Relaxed surfaces of CoHfRe3Ir3 (P-6m2)

Miller indices refer to the conventional cell with roughly a = 5.5 Å, c = 4.4 Å. A slab's termination, or an adsorbate's site, needn't be the most stable one. Unless it was free, the lattice is the bulk crystal's, which may come from another functional.

A (0001) slab (6 Co, 6 Hf, 18 Ir and 18 Re atoms), relaxed in r2SCAN with the first 16 atoms held:
48
Lattice="5.5006 0 0 0 9.5153 0 0 0 26.2001" pbc="T T F"
Re 2.75 0.029 11.98
Re 1.401 2.364 11.98
Re 4.1 2.364 11.98
Re 0 4.786 11.98
Co 2.75 4.756 11.98
Re 1.35 7.122 11.98
Re 4.151 7.122 11.98
Co 0 9.514 11.98
Ir 1.331 0.769 14.22
Ir 4.17 0.769 14.22
Hf 0 3.172 14.22
Ir 2.75 3.222 14.22
Ir 1.42 5.526 14.22
Ir 4.081 5.526 14.22
Hf 2.75 7.93 14.22
Ir 0 7.98 14.22
Re 2.75 0.061 7.526
Re 1.404 2.353 7.535
Re 4.097 2.353 7.535
Re 0 4.818 7.526
Re 1.346 7.11 7.535
Re 4.154 7.11 7.535
Co 2.75 4.754 7.632
Co 0 9.511 7.632
Ir 1.334 0.773 9.714
Ir 4.167 0.773 9.714
Hf 0 3.179 9.705
Ir 2.75 3.221 9.716
Ir 1.416 5.531 9.714
Ir 4.084 5.531 9.714
Hf 2.75 7.937 9.705
Ir 0 7.978 9.716
Co 2.75 4.739 16.436
Co 0 9.497 16.436
Re 1.34 2.39 16.484
Re 4.161 2.39 16.484
Re 0 4.712 16.489
Re 1.411 7.148 16.484
Re 4.09 7.148 16.484
Re 2.75 9.47 16.489
Ir 1.347 0.775 18.539
Ir 4.154 0.775 18.539
Ir 2.75 3.189 18.539
Ir 1.403 5.533 18.539
Ir 4.097 5.533 18.539
Ir 0 7.947 18.539
Hf 0 3.168 19.061
Hf 2.75 7.926 19.061

A (10-10) slab (4 Co, 4 Hf, 12 Ir and 12 Re atoms, net moment 0.2 μB), relaxed in r2SCAN with the first 16 atoms held:
32
Lattice="4.4801 0 0 0 5.5006 0 0 0 32.4966" pbc="T T F"
Re 0 0 12.288
Co 0 2.75 12.258
Ir 2.24 1.42 13.028
Ir 2.24 4.081 13.028
Re 0 1.35 14.623
Re 0 4.151 14.623
Hf 2.24 2.75 15.432
Ir 2.24 0 15.481
Co 0 0 17.015
Re 0 2.75 17.045
Ir 2.24 1.331 17.785
Ir 2.24 4.17 17.785
Re 0 1.401 19.381
Re 0 4.1 19.381
Hf 2.24 0 20.189
Ir 2.24 2.75 20.239
Co 0 0 7.789
Re 0 2.75 7.825
Ir 2.24 1.322 8.153
Ir 2.24 4.178 8.153
Re 0 1.426 9.942
Re 0 4.074 9.942
Hf 2.24 0 10.557
Ir 2.24 2.75 10.729
Co 0 2.75 21.686
Re 0 0 21.83
Ir 2.24 1.451 22.562
Ir 2.24 4.049 22.562
Re 0 1.48 24.033
Re 0 4.021 24.033
Ir 2.24 0 24.861
Hf 2.24 2.75 25.233

A (11-20) slab (4 Co, 4 Hf, 12 Ir and 12 Re atoms), relaxed in r2SCAN:
32
Lattice="4.4801 0 0 0 9.5153 0 0 0 26.0903" pbc="T T F"
Ir 2.24 8.633 7.747
Re 0 7.328 7.899
Hf 2.24 1.715 8.502
Ir 2.24 6.067 8.798
Re 0 0.161 9.085
Co 0 4.857 9.271
Ir 2.24 3.814 10.111
Re 0 2.336 10.324
Re 0 7.329 10.26
Ir 2.24 8.847 10.376
Hf 2.24 6.287 11.47
Ir 2.24 1.508 11.734
Co 0 9.459 11.721
Re 0 4.735 11.829
Re 0 2.292 12.965
Ir 2.24 8.681 13.021
Ir 2.24 3.923 13.07
Re 0 7.05 13.126
Re 0 9.493 14.262
Co 0 4.702 14.369
Ir 2.24 6.266 14.356
Hf 2.24 1.53 14.62
Ir 2.24 4.09 15.715
Re 0 2.572 15.831
Re 0 7.093 15.767
Ir 2.24 8.572 15.979
Co 0 0.1 16.82
Re 0 4.918 17.006
Ir 2.24 1.309 17.293
Hf 2.24 6.472 17.588
Re 0 2.571 18.191
Ir 2.24 3.875 18.344

A (20-21) slab (10 Co, 10 Hf, 30 Ir and 30 Re atoms), relaxed in r2SCAN with the first 16 atoms held:
80
Lattice="10.5138 0 0 -2.8778 10.6073 0 0 0 23.8099" pbc="T T F"
Re 1.231 1.718 11.744
Re 6.462 1.737 11.705
Re 0.499 4.418 11.744
Co 5.756 4.391 11.73
Re -0.207 7.021 11.744
Re 5.023 7.041 11.705
Re -0.94 9.722 11.744
Co 4.317 9.695 11.73
Ir 8.361 5.099 12.037
Ir 6.922 10.402 12.037
Ir 3.847 2.497 12.104
Hf 9.103 2.452 12.082
Ir 3.15 5.065 12.105
Ir 2.408 7.801 12.104
Hf 7.665 7.756 12.082
Ir 1.712 10.369 12.105
Hf 6.016 4.607 7.366
Hf 4.577 9.91 7.366
Re 9.676 1.029 7.742
Co 4.427 1.07 7.726
Re 3.471 3.64 7.689
Re 8.873 3.96 7.743
Re 8.237 6.333 7.742
Co 2.988 6.374 7.726
Re 2.032 8.944 7.689
Re 7.434 9.263 7.743
Ir 1.688 1.792 7.924
Ir 7.068 1.985 7.867
Ir 0.967 4.538 7.921
Ir 0.249 7.096 7.924
Ir 5.629 7.288 7.867
Ir -0.472 9.842 7.921
Re 5.125 2.807 9.53
Re 3.686 8.111 9.53
Re 5.866 0.13 9.618
Re -0.207 2.784 9.579
Re 4.427 5.433 9.618
Re -1.646 8.088 9.579
Co 0.549 0.132 9.77
Co -0.889 5.435 9.77
Ir 3.109 0.823 9.941
Ir 1.67 6.127 9.941
Ir 8.414 0.756 9.957
Hf 2.431 3.494 9.999
Ir 7.655 3.576 9.981
Ir 6.975 6.06 9.957
Hf 0.992 8.798 9.999
Ir 6.216 8.88 9.981
Co 1.875 3.337 13.732
Co 0.436 8.64 13.732
Re 7.923 0.656 13.811
Re 7.178 3.417 13.818
Re 6.484 5.96 13.811
Re 5.739 8.721 13.818
Re 2.569 0.684 13.895
Re 1.13 5.988 13.895
Hf 5.308 1.427 14.163
Ir 4.441 4.039 14.189
Hf 3.869 6.731 14.163
Ir 3.002 9.343 14.189
Ir 0.04 1.44 14.278
Ir -0.673 4.061 14.278
Ir -1.398 6.744 14.278
Ir -2.111 9.364 14.278
Co 8.587 2.309 15.813
Re 7.511 4.864 15.825
Co 7.148 7.613 15.813
Re 6.072 10.167 15.825
Re 3.297 2.195 15.868
Re 2.531 5.048 15.873
Re 1.858 7.498 15.868
Re 1.092 10.351 15.873
Ir 0.918 3.086 16.146
Ir -0.521 8.39 16.146
Ir 6.596 0.442 16.266
Ir 5.919 2.92 16.268
Ir 5.157 5.746 16.266
Ir 4.48 8.224 16.268
Hf 1.083 0.28 16.55
Hf -0.356 5.584 16.55
